Relaxed structures from a DFT study of interstitial H near the interface of amorphous HfO2 on amorphous InGa3Zn2O8

They can include metastable forms and reference structures, such as a clean host or a free molecule. Learned potentials proposed many of the starting structures, and made any amorphous part.

A periodic cell (Ga30HHf40In10O160Zn20, charge -1), relaxed in r2SCAN:
261
Lattice="11 0 0 0 11 0 0 0 25.96" pbc="T T T"
Ga 0.913 4.892 0.152
O 0.631 1.325 0.388
Ga 1.78 9.147 0.489
O 4.382 0.026 0.668
O 4.523 5.702 0.695
O 10.371 5.906 0.911
O 3.647 8.498 0.939
Zn 4.825 1.908 0.96
In 9.802 2.431 1.109
O 10.97 8.394 1.181
O 7.652 9.952 1.253
Zn 7.307 0.857 1.67
O 1.838 5.511 1.685
O 7.168 5.747 1.71
Zn 6.97 7.87 1.771
O 1.444 10.356 1.931
In 9.612 9.735 1.969
Ga 1.498 1.238 2.086
Zn 5.689 4.521 2.072
Ga 4.552 9.786 2.093
O 3.225 2.038 2.185
O 6.263 2.614 2.157
Ga 0.499 6.818 2.265
O 0.639 2.975 2.407
In 3.521 6.732 2.39
O 9.346 0.84 2.471
O 8.763 7.683 2.506
O 8.999 3.743 2.612
Ga 8.853 5.649 2.618
Zn 2.6 3.831 2.705
O 5.266 8.013 2.897
O 5.859 0.064 2.972
O 1.821 7.871 3.015
O 4.231 4.884 3.378
O 10.601 5.829 3.549
Zn 7.598 2.875 3.63
Zn 4.16 1.048 3.693
Ga 1.754 9.669 3.679
O 3.581 10.12 3.654
Ga 0.114 4.064 3.843
O 1.197 0.677 4.063
O 10.061 9.639 4.081
O 8.223 5.932 4.43
In 10.092 0.767 4.497
Ga 6.739 10.644 4.504
O 1.855 4.265 4.575
In 8.891 7.929 4.607
Ga 5.354 7.858 4.749
O 3.444 6.879 4.901
O 6.985 8.884 4.86
O 8.02 0.967 4.959
O 10.253 2.934 5.03
O 6.602 3.496 5.121
O 3.677 2.011 5.234
Ga 3.435 5.023 5.158
O 1.571 9.228 5.513
Ga 7.152 5.133 5.62
O 5.862 6.41 5.745
O 5.831 0.278 5.986
In 1.901 1.285 5.978
Zn 5.052 2.876 6.192
Ga 2.711 7.987 6.151
O 4.514 8.663 6.401
O 9.698 7.887 6.518
O 10.82 0.33 6.56
Zn 10.962 9.331 6.583
Ga 7.45 1.121 6.769
Ga 10.43 3.379 6.794
O 4.057 4.508 6.848
Ga 4.712 10.374 7.098
O 1.061 2.671 7.301
O 10.49 5.118 7.324
O 7.884 5.173 7.341
O 2.99 0.003 7.351
Zn 5.627 7.231 7.429
O 6.302 2.318 7.6
O 9.081 2.296 7.579
Ga 9.092 6.582 7.652
O 1.989 7.408 7.731
O 8.289 10.747 7.79
Ga 9.923 0.59 8.21
Zn 0.898 5.851 8.29
O 7.371 7.63 8.256
O 0.352 9.809 8.639
O 5.742 10.388 8.615
In 7.687 3.577 8.705
Ga 4.194 4.643 8.779
O 4.521 6.631 8.899
Ga 7.421 9.411 8.855
Ga 2.159 10.323 8.857
Zn 1.751 2.64 9.013
O 3.753 2.846 9.149
Zn 5.454 1.508 9.184
O 10.182 6.88 9.234
Ga 2.828 7.374 9.453
O 3.428 9.169 9.548
O 5.99 4.595 9.617
O 2.345 5.444 9.604
O 1.931 0.756 9.947
O 9.905 0.991 10.042
Ga 10.699 8.678 9.998
O 7.168 2.014 10.098
O 8.925 9.319 10.129
In 6.314 6.626 10.183
O 8.857 4.141 10.466
O 6.407 8.826 10.488
O 1.32 7.832 10.598
Ga 4.836 9.875 10.649
Ga 9.542 5.857 10.7
O 4.824 0.696 10.793
O 1.131 3.121 10.761
Ga 8.308 0.904 11.019
Zn 0.49 0.43 11.141
In 3.289 1.986 11.197
O 8.13 6.843 11.196
Ga 1.837 4.791 11.411
Zn 7.198 3.444 11.549
O 3.532 4.012 11.694
O 10.973 5.306 11.687
Ga 7.938 8.789 11.689
O 5.061 6.68 11.857
O 0.067 9.598 11.855
In 10.258 3.13 12.017
O 7.692 10.66 12.22
O 4.476 9.348 12.362
O 8.331 2.085 12.506
Ga 4.724 5.059 12.52
Ga 1.12 8.037 12.487
O 10.955 1.279 12.81
O 2.099 6.317 12.813
O 2.776 0.92 12.906
O 6.233 4.131 12.967
Zn 5.67 8.058 13.173
O 1.27 3.705 13.332
O 10.569 7.392 13.385
O 7.574 8.231 13.383
Zn 10.351 10.402 13.463
Zn 3.443 10.213 13.618
O 9.694 4.193 13.8
Hf 0.243 5.511 13.867
O 2.086 8.615 14.049
Hf 7.403 0.802 14.085
Hf 1.539 1.918 14.099
O 4.293 5.242 14.368
Zn 8.906 7.429 14.526
O 5.713 2.024 14.692
Hf 3.168 6.925 14.698
O 8.913 10.67 14.739
Hf 5.741 4.019 15.034
O 4.905 7.945 14.952
O 0.532 10.815 15.036
O 6.108 10.611 15.244
O 8.448 2.131 15.335
O 1.657 5.666 15.358
O 3.011 2.425 15.481
O 3.291 10.572 15.508
O 7.335 5.062 15.571
O 10.069 5.949 15.603
O 0.367 2.214 15.745
Hf 9.137 4.078 15.806
Hf 9.93 0.852 16.105
Hf 4.588 0.984 16.102
O 7.942 7.868 16.147
Hf 1.556 9.469 16.145
Hf 6.161 8.861 16.402
O 2.693 7.68 16.587
O 10.985 8.115 16.677
O 5.398 3.953 17.008
Hf 1.823 3 17.138
O 10.958 4.13 17.051
Hf 0.686 6.217 17.074
O 5.473 7.196 17.535
O 10.131 10.388 17.491
O 5.948 1.221 17.581
O 8.436 4.274 17.705
Hf 9.132 8.501 17.723
Hf 6.855 5.641 17.782
O 9.512 1.835 17.878
O 3.494 1.882 17.873
O 4.933 9.729 17.882
O 7.488 9.708 17.859
O 2.143 10.117 17.875
O 2.188 4.833 17.998
Hf 3.684 8.09 18.423
O 1.041 1.796 18.542
O 8.241 6.854 18.661
Hf 5.278 2.859 18.788
Hf 10.059 3.65 18.896
O 10.755 5.772 18.892
O 1.655 7.523 18.959
Hf 6.4 10.954 19.178
Hf 10.072 0.42 19.252
Hf 2.675 0.513 19.312
O 6.061 4.794 19.387
O 10.144 8.44 19.51
O 3.833 6.469 19.66
O 6.921 2.114 19.767
Hf 1.783 5.629 19.912
O 4.631 0.938 19.97
O 3.258 9.433 20.065
O 8.339 10.816 20.066
O 8.855 4.535 20.242
O 0.786 10.793 20.161
O 0.726 3.91 20.311
O 4.186 3.445 20.41
Hf 9.468 6.508 20.436
O 9.864 2.085 20.453
Hf 0.974 8.776 20.49
O 6.116 9.746 20.876
O 2.364 1.617 21.124
Hf 4.749 5.328 21.166
Hf 7.632 3.249 21.279
O 0.423 6.808 21.25
O 8.045 7.68 21.28
Hf 0.56 2.305 21.54
O 2.657 5.588 21.727
O 10.213 9.514 21.847
Hf 8.059 9.636 21.755
O 6.654 4.903 21.945
Hf 4.371 9.053 21.864
Hf 4.226 2.004 21.995
O 5.295 7.179 22.001
O 2.305 8.452 22.119
O 9.149 5.724 22.445
O 6.25 2.14 22.472
O 4.231 10.966 22.526
O 8.749 2.827 22.911
O 4.268 3.962 22.867
Hf 7.259 6.664 22.937
O 0.509 3.483 23.128
Hf 1.662 6.78 23.072
O 0.421 0.947 23.228
O 7.167 8.695 23.426
O 8.588 10.825 23.39
Hf 10.581 10.171 23.666
O 0.29 8.245 23.849
Hf 9.691 4.413 23.87
O 3.189 1.732 24.015
O 4.295 8.928 24.013
O 3.197 6.311 24.305
Hf 7.167 2.175 24.378
O 5.851 5.941 24.449
O 0.35 5.809 24.459
Hf 3.908 10.861 24.591
O 6.108 0.322 24.67
Hf 1.284 2.168 24.673
O 8.569 6.602 24.727
Hf 4.181 4.453 24.761
O 8.051 3.954 25
O 1.973 10.329 24.998
Hf 7.476 9.902 25.092
Hf 4.643 7.442 25.328
O 9.513 9.403 25.305
O 5.482 2.994 25.379
Hf 10.265 7.43 25.387
O 10.707 3.523 25.532
O 2.358 3.825 25.461
Zn 7.266 5.505 25.795
H 1.675 7.656 25.778
O 8.265 1.345 25.896
O 6.357 8.284 25.908

A periodic cell (Ga30HHf40In10O160Zn20, charge -1), relaxed in r2SCAN:
261
Lattice="11 0 0 0 11 0 0 0 25.96" pbc="T T T"
O 6.242 8.38 0.014
Ga 1.053 4.97 0.272
O 0.59 1.401 0.389
Ga 1.765 9.379 0.575
O 4.333 10.98 0.684
O 4.454 5.746 0.751
O 3.392 8.442 0.908
Zn 4.813 1.879 0.991
O 10.237 5.919 1.039
O 0.274 8.306 1.009
In 9.787 2.517 1.088
O 7.743 9.948 1.268
Zn 7.355 0.842 1.696
O 7.154 5.851 1.698
Zn 7.047 7.958 1.778
In 9.793 9.759 1.847
O 1.808 5.417 1.976
O 1.155 10.452 1.989
Ga 1.421 1.323 2.133
O 6.225 2.633 2.15
Zn 5.69 4.581 2.061
Ga 4.499 9.76 2.1
O 3.189 2.018 2.197
Ga 0.475 6.807 2.33
O 8.914 7.781 2.446
O 9.366 0.858 2.455
O 0.587 3.005 2.466
In 3.447 6.741 2.49
O 8.909 3.762 2.558
Ga 8.874 5.659 2.551
Zn 2.681 3.78 2.844
O 5.216 8.06 2.866
O 5.822 0.045 2.968
O 1.722 7.896 3.147
O 4.279 4.886 3.444
Zn 7.553 2.909 3.601
O 3.416 10.14 3.554
Zn 4.1 0.995 3.71
O 10.573 5.845 3.652
Ga 1.546 9.699 3.755
Ga 0.186 4.117 3.919
O 10.306 9.643 4.007
O 1.204 0.758 4.123
O 8.138 6.037 4.325
In 10.103 0.812 4.481
In 9.026 7.95 4.543
Ga 6.756 10.643 4.476
O 1.903 4.222 4.695
Ga 5.426 7.87 4.724
O 7.064 8.877 4.762
O 3.442 6.89 4.894
O 8.042 0.943 4.954
O 10.237 2.985 5.04
O 6.65 3.512 5.144
Ga 3.484 5.049 5.213
O 3.71 1.988 5.254
Ga 7.188 5.174 5.578
O 1.613 9.312 5.615
O 5.849 6.41 5.736
O 5.861 0.252 5.973
In 1.919 1.311 6.026
Ga 2.739 8.017 6.143
Zn 5.081 2.889 6.18
O 4.555 8.682 6.365
O 9.72 7.915 6.496
O 10.807 0.349 6.573
Zn 10.99 9.352 6.663
Ga 7.458 1.115 6.76
Ga 10.43 3.404 6.806
O 4.099 4.51 6.882
Ga 4.732 10.383 7.102
O 1.046 2.678 7.34
O 10.509 5.148 7.317
O 7.908 5.197 7.307
O 3.032 0.043 7.395
Zn 5.639 7.233 7.425
O 6.308 2.309 7.594
O 9.079 2.322 7.581
Ga 9.107 6.612 7.64
O 2.033 7.404 7.725
O 8.299 10.763 7.8
Ga 9.918 0.637 8.213
O 7.387 7.646 8.243
Zn 0.922 5.866 8.284
O 5.76 10.393 8.616
In 7.682 3.597 8.686
O 0.39 9.814 8.662
Ga 4.205 4.649 8.804
O 4.542 6.644 8.905
Ga 7.435 9.422 8.857
Ga 2.19 10.339 8.884
Zn 1.764 2.651 9.04
Zn 5.464 1.507 9.184
O 3.766 2.849 9.169
O 10.194 6.901 9.226
Ga 2.845 7.381 9.457
O 6.004 4.606 9.623
O 2.364 5.449 9.608
O 3.45 9.173 9.567
O 1.949 0.767 9.976
O 9.912 1.006 10.048
Ga 10.714 8.689 10.011
O 7.176 2.03 10.089
O 8.937 9.329 10.13
In 6.324 6.637 10.191
O 8.861 4.152 10.451
O 6.418 8.829 10.49
O 1.336 7.832 10.603
Ga 9.553 5.864 10.686
Ga 4.853 9.877 10.672
O 4.847 0.699 10.801
O 1.127 3.134 10.777
Ga 8.306 0.914 11.014
Zn 0.494 0.44 11.151
In 3.317 1.989 11.214
O 8.145 6.852 11.192
Ga 1.841 4.8 11.42
Zn 7.204 3.456 11.544
O 3.537 4.02 11.697
O 10.975 5.319 11.689
Ga 7.949 8.796 11.689
O 5.075 6.685 11.868
O 0.075 9.6 11.851
In 10.259 3.132 12.015
O 7.687 10.667 12.213
O 4.496 9.36 12.386
O 8.335 2.09 12.501
Ga 4.73 5.064 12.525
Ga 1.129 8.037 12.491
O 10.966 1.284 12.824
O 2.102 6.318 12.817
O 2.797 0.926 12.922
O 6.224 4.111 12.972
Zn 5.684 8.06 13.191
O 1.276 3.716 13.343
O 10.577 7.405 13.397
O 7.587 8.235 13.383
Zn 10.352 10.397 13.461
Zn 3.447 10.212 13.64
O 9.693 4.192 13.795
Hf 0.235 5.516 13.868
Hf 7.398 0.798 14.08
Hf 1.555 1.932 14.102
O 2.095 8.616 14.051
O 4.284 5.24 14.369
Zn 8.911 7.444 14.538
O 5.71 2.009 14.699
Hf 3.165 6.924 14.705
O 8.903 10.663 14.728
Hf 5.713 4.002 15.04
O 4.904 7.942 14.962
O 0.514 10.779 15.037
O 8.454 2.126 15.324
O 6.108 10.602 15.255
O 1.644 5.673 15.36
O 3.026 2.436 15.492
O 3.277 10.573 15.53
O 7.305 5.053 15.568
O 10.05 5.947 15.601
O 0.395 2.173 15.757
Hf 9.111 4.08 15.796
Hf 9.926 0.838 16.096
Hf 4.593 0.969 16.119
O 7.932 7.869 16.155
Hf 1.54 9.453 16.156
Hf 6.149 8.856 16.422
O 2.687 7.677 16.59
O 10.971 8.097 16.693
O 5.384 3.929 17.017
O 10.939 4.108 17.035
Hf 1.817 2.976 17.149
Hf 0.664 6.196 17.077
O 5.46 7.183 17.542
O 10.11 10.37 17.481
O 5.95 1.202 17.604
O 8.416 4.259 17.692
Hf 9.115 8.486 17.738
Hf 6.831 5.62 17.787
O 9.496 1.818 17.868
O 3.486 1.855 17.884
O 4.918 9.722 17.887
O 7.477 9.694 17.895
O 2.108 10.094 17.895
O 2.161 4.813 18.003
Hf 3.665 8.08 18.429
O 1.028 1.77 18.551
O 8.215 6.836 18.674
Hf 5.271 2.834 18.799
Hf 10.042 3.625 18.89
O 10.724 5.75 18.892
O 1.629 7.506 18.96
Hf 10.057 0.404 19.241
Hf 6.403 10.941 19.221
Hf 2.671 0.487 19.322
O 6.045 4.772 19.393
O 10.1 8.445 19.536
O 3.808 6.454 19.65
O 6.91 2.094 19.797
Hf 1.744 5.609 19.914
O 4.627 0.921 19.978
O 3.268 9.434 20.06
O 8.356 10.793 20.121
O 8.817 4.499 20.209
O 0.746 10.786 20.198
O 0.701 3.88 20.323
O 9.855 2.061 20.442
O 4.17 3.426 20.416
Hf 9.423 6.473 20.442
Hf 0.937 8.757 20.491
O 6.125 9.738 20.917
O 2.359 1.586 21.121
Hf 4.702 5.318 21.159
O 0.381 6.789 21.239
Hf 7.594 3.26 21.299
O 8.038 7.673 21.313
Hf 0.546 2.24 21.531
O 2.635 5.564 21.713
Hf 8.081 9.616 21.809
Hf 4.351 9.042 21.869
Hf 4.209 2.003 22.003
O 6.567 4.878 21.967
O 5.26 7.17 22.007
O 10.269 9.379 21.976
O 2.279 8.436 22.072
O 8.986 5.62 22.392
O 6.216 2.128 22.501
O 4.228 10.959 22.529
O 8.703 2.766 22.91
O 4.221 3.954 22.88
Hf 7.214 6.646 22.943
O 0.483 3.415 23.127
Hf 1.64 6.766 23.057
O 0.436 0.911 23.253
O 7.131 8.69 23.457
O 8.64 10.764 23.454
Hf 10.67 10.122 23.748
Hf 9.677 4.376 23.829
O 3.184 1.732 24.015
O 0.075 5.867 24.022
O 4.229 8.924 24.026
O 0.6 8.309 24.131
O 3.176 6.311 24.302
Hf 7.153 2.174 24.398
O 5.819 5.951 24.501
Hf 3.944 10.874 24.579
O 6.109 0.303 24.704
Hf 1.288 2.211 24.677
O 8.526 6.623 24.706
Hf 4.19 4.457 24.763
O 8.057 3.94 25.025
O 1.97 10.416 25.048
Hf 7.501 9.884 25.114
O 5.465 2.983 25.393
Hf 10.323 7.282 25.362
Hf 4.59 7.439 25.361
O 9.552 9.309 25.363
O 2.399 3.826 25.513
O 10.78 3.689 25.564
Zn 7.293 5.514 25.801
H 1.316 6.5 25.826
O 8.272 1.351 25.905

A periodic cell (Ga30HHf40In10O160Zn20, charge +1), relaxed in r2SCAN:
261
Lattice="11 0 0 0 11 0 0 0 25.96" pbc="T T T"
O 6.345 8.323 0.043
O 0.595 1.336 0.397
Ga 1.844 9.302 0.548
Ga 0.823 4.427 0.717
O 4.526 5.692 0.737
O 0.659 7.914 0.725
O 4.328 10.947 0.67
O 3.496 8.411 0.93
Zn 4.79 1.835 1.012
In 9.56 2.386 0.987
O 10.346 5.723 0.992
O 7.69 9.901 1.378
O 7.223 5.846 1.699
Zn 7.244 0.784 1.757
O 1.914 5.514 1.807
Zn 7.143 7.929 1.836
In 9.796 9.819 1.814
O 1.027 10.32 1.905
Ga 1.397 1.291 2.093
O 6.231 2.595 2.144
Zn 5.762 4.566 2.12
Ga 4.516 9.742 2.108
O 3.166 1.994 2.186
O 0.664 3.191 2.284
Ga 0.529 6.782 2.272
O 9.151 7.749 2.306
O 9.338 0.86 2.452
O 8.893 3.672 2.53
Ga 8.931 5.553 2.537
In 3.493 6.771 2.526
Zn 2.817 3.778 2.853
O 5.266 8.065 2.882
O 5.773 0.029 3.02
O 1.698 7.876 3.17
O 4.337 4.92 3.444
O 3.331 10.148 3.465
Zn 7.571 2.827 3.644
O 10.615 5.802 3.591
Zn 4.06 0.96 3.731
Ga 1.485 9.666 3.718
Ga 0.269 4.114 3.921
O 1.166 0.825 3.994
O 10.329 9.659 3.978
O 8.171 6.051 4.262
In 10.094 0.813 4.491
In 9.134 7.92 4.473
Ga 6.786 10.636 4.49
O 1.984 4.263 4.618
Ga 5.506 7.893 4.732
O 7.166 8.872 4.681
O 8.035 0.997 4.922
O 3.467 6.925 4.879
O 10.309 2.984 5.004
O 6.615 3.555 5.096
Ga 3.541 5.099 5.229
O 3.69 1.961 5.263
Ga 7.229 5.186 5.545
O 1.648 9.387 5.591
O 5.888 6.418 5.721
O 5.9 0.244 5.979
In 1.91 1.224 6.014
Ga 2.779 8.077 6.122
Zn 5.075 2.884 6.177
O 4.611 8.705 6.334
O 9.785 7.896 6.439
O 10.838 0.343 6.525
Zn 0.034 9.332 6.683
Ga 7.486 1.124 6.773
Ga 10.473 3.406 6.794
O 4.122 4.522 6.875
Ga 4.771 10.389 7.126
O 1.073 2.642 7.315
O 7.962 5.198 7.261
O 10.564 5.156 7.274
O 3.061 0.025 7.401
Zn 5.684 7.226 7.426
O 9.111 2.322 7.546
O 6.334 2.331 7.572
Ga 9.139 6.629 7.614
O 2.06 7.462 7.698
O 8.354 10.76 7.76
Ga 9.964 0.637 8.204
O 7.437 7.662 8.207
Zn 0.948 5.906 8.267
O 0.405 9.858 8.649
O 5.819 10.424 8.613
In 7.714 3.617 8.674
Ga 4.228 4.67 8.808
Ga 7.473 9.431 8.845
O 4.569 6.664 8.891
Ga 2.222 10.355 8.909
Zn 1.787 2.671 9.024
Zn 5.49 1.541 9.181
O 3.789 2.87 9.153
O 10.227 6.92 9.196
Ga 2.873 7.408 9.443
O 6.035 4.631 9.6
O 2.385 5.484 9.588
O 3.494 9.193 9.566
O 1.969 0.79 9.982
O 9.935 1.028 10.036
Ga 10.736 8.719 10.009
O 7.201 2.058 10.077
O 8.961 9.354 10.118
In 6.344 6.652 10.201
O 8.882 4.176 10.436
O 6.442 8.837 10.474
O 1.36 7.871 10.586
Ga 9.578 5.886 10.664
Ga 4.889 9.898 10.687
O 4.865 0.719 10.786
O 1.145 3.163 10.76
Ga 8.326 0.937 11.005
Zn 0.51 0.474 11.157
In 3.341 2.014 11.208
O 8.176 6.878 11.174
Ga 1.858 4.831 11.408
Zn 7.23 3.48 11.55
O 3.558 4.053 11.668
O 10.993 5.349 11.681
Ga 7.968 8.818 11.679
O 0.095 9.628 11.844
O 5.096 6.707 11.873
In 10.284 3.153 12.008
O 7.703 10.69 12.201
O 4.532 9.391 12.4
O 8.365 2.109 12.494
Ga 4.747 5.083 12.521
Ga 1.153 8.069 12.486
O 0.006 1.312 12.84
O 2.116 6.351 12.811
O 2.841 0.97 12.937
O 6.232 4.119 12.98
Zn 5.704 8.078 13.204
O 1.304 3.76 13.333
O 10.601 7.443 13.399
O 7.605 8.258 13.37
Zn 10.369 10.415 13.46
Zn 3.466 10.239 13.643
O 9.713 4.213 13.791
Hf 0.244 5.55 13.858
Hf 7.419 0.813 14.076
Hf 1.597 1.989 14.095
O 2.122 8.641 14.054
O 4.279 5.254 14.36
Zn 8.934 7.499 14.529
O 5.74 2.021 14.7
Hf 3.175 6.94 14.702
O 8.911 10.678 14.73
Hf 5.691 4.009 15.042
O 4.914 7.956 14.973
O 0.488 10.738 15.061
O 8.491 2.144 15.322
O 6.12 10.618 15.284
O 1.647 5.696 15.358
O 3.078 2.498 15.493
O 3.287 10.606 15.541
O 7.278 5.068 15.586
O 10.048 5.977 15.599
O 0.468 2.128 15.781
Hf 9.092 4.119 15.775
Hf 9.942 0.842 16.102
Hf 4.607 0.999 16.11
O 7.937 7.913 16.141
Hf 1.564 9.461 16.152
Hf 6.149 8.864 16.433
O 2.698 7.677 16.606
O 10.983 8.115 16.713
O 5.392 3.913 17.038
O 10.938 4.11 17.011
Hf 1.831 2.992 17.149
Hf 0.659 6.21 17.065
O 5.456 7.163 17.549
O 10.066 10.384 17.512
O 5.922 1.183 17.638
O 8.422 4.262 17.695
Hf 9.112 8.494 17.731
Hf 6.809 5.596 17.798
O 9.501 1.823 17.885
O 3.472 1.861 17.894
O 7.46 9.681 17.933
O 2.1 10.115 17.905
O 2.161 4.827 18.018
O 4.917 9.686 17.956
Hf 3.671 8.057 18.438
O 1.024 1.835 18.597
O 8.207 6.831 18.66
Hf 5.248 2.823 18.819
Hf 10.044 3.631 18.867
O 10.734 5.748 18.892
O 1.633 7.499 18.989
Hf 6.358 10.906 19.238
Hf 10 0.409 19.267
Hf 2.626 0.511 19.32
O 6.034 4.752 19.425
O 10.101 8.428 19.542
O 3.815 6.442 19.694
O 6.882 2.075 19.812
Hf 1.761 5.606 19.911
O 4.583 0.92 20.013
O 3.211 9.405 20.097
O 8.809 4.503 20.212
O 0.719 10.795 20.179
O 8.307 10.789 20.154
O 0.688 3.911 20.355
Hf 9.401 6.476 20.399
O 9.801 2.083 20.471
O 4.142 3.428 20.454
Hf 0.937 8.782 20.484
O 6.091 9.717 20.975
O 2.319 1.592 21.159
Hf 4.712 5.302 21.193
O 0.344 6.782 21.248
Hf 7.617 3.234 21.274
O 8.007 7.66 21.309
Hf 0.512 2.283 21.53
O 2.626 5.6 21.774
Hf 8.062 9.597 21.829
Hf 4.309 9.006 21.867
O 10.218 9.457 21.943
Hf 4.171 1.984 22.004
O 6.601 4.857 21.984
O 5.263 7.15 22.049
O 2.215 8.421 22.145
O 9.077 5.652 22.419
O 6.188 2.106 22.499
O 4.153 10.921 22.531
O 4.194 3.964 22.943
Hf 7.236 6.621 22.93
O 8.664 2.789 22.956
Hf 1.451 6.736 22.984
O 0.449 3.442 23.146
O 0.413 0.903 23.25
O 7.251 8.633 23.546
O 8.633 10.755 23.516
Hf 10.624 10.13 23.748
Hf 9.636 4.39 23.905
O 0.303 8.208 23.976
O 4.265 8.851 24.043
O 3.171 1.715 24.058
Hf 7.113 2.1 24.351
O 0.196 5.782 24.363
O 5.746 5.888 24.466
O 6.058 0.234 24.645
O 2.925 6.34 24.581
Hf 3.918 10.825 24.559
Hf 1.252 2.168 24.659
O 8.495 6.402 24.732
Hf 4.155 4.342 24.854
O 1.943 10.281 24.98
O 8.049 3.781 25.161
Hf 7.511 9.925 25.182
O 5.435 2.912 25.399
H 2.363 6.221 25.364
Hf 10.22 7.254 25.397
Hf 4.733 7.434 25.398
O 10.652 3.457 25.538
O 9.601 9.354 25.54
O 2.306 3.784 25.595
Zn 7.187 5.37 25.811
O 8.149 1.127 25.882
